Relaxed point defects in InAsSe3 (Cmc21)

Each is one defect in a periodic cell, named by the atoms that it adds and removes. Nearby atoms may have rearranged, and its site needn't be the most stable one. Unless it was free, the lattice is the bulk crystal's, which may come from another functional.

One interstitial Br atom (As10BrIn10Se30, charge -1), loosely relaxed in r2SCAN+rVV10:
51
Lattice="7.7105 0 -6.597 5.7829 9.7066 0 5.7829 -9.7066 6.597" pbc="T T T"
As 11.57 6.83 -6.389
Br 9.669 0.388 -5.609
Se 9.624 4.78 -5.314
Se 11.596 8.044 -4.204
Se 9.621 -2.013 -4.076
Se 7.511 1.589 -4.053
Se 11.725 1.57 -3.98
In 9.615 6.562 -3.109
In 11.672 -3.259 -3.031
As 13.519 2.837 -2.981
As 5.661 2.868 -3.028
As 9.511 2.861 -3.048
In 13.439 6.359 -3.025
Se 11.537 4.77 -2.061
Se 7.737 4.799 -2.04
Se 9.754 -4.887 -1.914
Se 3.75 -1.622 -0.882
Se 7.709 -1.556 -0.881
Se 11.654 -1.508 -0.871
Se 5.71 1.538 -0.927
Se 9.606 1.552 -0.946
Se 13.517 1.576 -0.853
Se 17.398 1.553 -0.925
Se 15.445 -1.468 -0.792
Se 5.781 8.076 -0.82
In 9.669 -6.588 0.21
In 13.482 -6.55 0.216
As 5.851 -2.882 0.185
As 9.648 -2.884 0.163
As 13.506 -2.802 0.206
In 11.544 3.119 0.19
As 7.751 6.667 0.208
In 7.677 3.022 0.25
In 3.832 3.097 0.25
Se 7.704 -4.672 1.133
Se 11.558 -4.851 1.249
Se 5.764 4.737 1.23
Se 9.627 4.771 1.236
Se 5.728 -1.592 2.282
Se 13.466 -1.597 2.349
Se 9.666 -1.534 2.296
Se 9.627 -8.144 2.431
Se 11.583 1.55 2.41
Se 7.75 1.452 2.535
As 7.63 -6.62 3.274
In 11.53 -3.156 3.491
In 7.744 -3.001 3.474
As 9.598 2.796 3.542
Se 5.896 -4.809 4.525
Se 9.589 -4.736 4.538
Se 7.698 -7.847 5.352

One interstitial Br atom (As10BrIn10Se30, charge +1), loosely relaxed in r2SCAN+rVV10:
51
Lattice="7.7105 0 -6.597 5.7829 9.7066 0 5.7829 -9.7066 6.597" pbc="T T T"
As 11.656 6.798 -6.38
Se 9.69 4.752 -5.265
Se 6.899 1.276 -4.953
Se 9.714 -1.649 -4.331
Se 11.552 7.969 -4.201
Se 11.741 1.515 -4.01
As 5.472 2.844 -3.15
In 11.602 -3.061 -3.058
In 13.597 6.562 -3.134
Br 8.237 0.88 -3.035
As 13.606 2.846 -3.028
In 9.607 6.557 -3.034
As 10.056 2.989 -2.864
Se 7.775 4.814 -2.073
Se 9.707 -4.8 -2.004
Se 11.626 4.772 -1.996
Se 5.727 1.604 -0.962
Se 17.326 1.636 -1.003
Se 13.547 1.619 -0.884
Se 7.72 -1.58 -0.823
Se 3.888 -1.542 -0.812
Se 11.632 -1.476 -0.78
Se 15.479 -1.495 -0.774
Se 5.809 8.163 -0.785
Se 9.891 1.664 -0.725
In 13.527 -6.394 0.128
In 7.733 3.095 0.137
In 9.667 -6.561 0.222
As 13.542 -2.781 0.236
As 7.793 6.727 0.18
As 9.719 -2.878 0.255
As 5.832 -2.825 0.252
In 3.877 3.099 0.274
In 11.701 3.225 0.403
Se 7.802 -4.817 1.308
Se 11.543 -4.832 1.272
Se 5.834 4.81 1.258
Se 9.633 4.839 1.302
Se 5.815 -1.564 2.342
Se 9.674 -1.6 2.383
Se 13.489 -1.579 2.396
Se 9.444 -8.213 2.505
Se 7.779 1.526 2.464
Se 11.586 1.519 2.545
As 9.564 2.958 3.475
As 7.616 -6.881 3.6
In 7.766 -3.088 3.556
In 11.603 -3.135 3.566
Se 5.829 -4.738 4.537
Se 9.74 -4.88 4.584
Se 7.689 -8.109 5.723

One interstitial Br atom (As10BrIn10Se30, atomic moments summing to 0.7 μB), loosely relaxed in r2SCAN+rVV10:
51
Lattice="7.7105 0 -6.597 5.7829 9.7066 0 5.7829 -9.7066 6.597" pbc="T T T"
As 11.575 6.84 -6.393
Se 9.617 4.823 -5.313
Se 11.594 8.074 -4.23
Se 9.627 -1.937 -4.131
Se 7.535 1.582 -4.051
Se 11.705 1.586 -4.023
In 9.635 6.542 -3.147
In 11.675 -3.229 -3.035
As 5.663 2.866 -3.024
As 9.505 2.865 -3.041
As 13.493 2.854 -2.996
In 13.426 6.429 -3.012
Se 11.561 4.775 -2.05
Se 9.739 -4.856 -1.957
Se 7.74 4.799 -2.03
Se 9.607 1.544 -0.954
Se 3.854 -1.688 -0.895
Se 7.692 -1.56 -0.857
Se 5.701 1.56 -0.918
Se 13.498 1.561 -0.892
Se 17.397 1.575 -0.924
Se 11.598 -1.51 -0.842
Se 15.436 -1.463 -0.785
In 9.648 -6.604 0.189
As 5.827 -2.908 0.196
As 9.672 -2.873 0.18
As 13.516 -2.799 0.221
In 11.536 3.093 0.189
As 7.754 6.615 0.176
In 13.449 -6.513 0.252
In 7.683 3.004 0.257
In 3.875 3.175 0.272
Br 1.959 0.269 0.848
Se 11.534 -4.851 1.241
Se 7.692 -4.808 1.198
Se 5.803 4.786 1.249
Se 9.614 4.771 1.238
Se 5.735 -1.592 2.29
Se 9.659 -1.547 2.309
Se 13.468 -1.602 2.368
Se 11.596 1.54 2.432
Se 9.61 -8.15 2.45
Se 7.752 1.454 2.535
As 7.645 -6.626 3.277
In 11.531 -3.171 3.48
In 7.739 -2.995 3.499
As 9.596 2.809 3.533
Se 5.89 -4.799 4.528
Se 9.599 -4.768 4.535
Se 7.712 -7.803 5.48
Se 11.556 -1.66 5.738
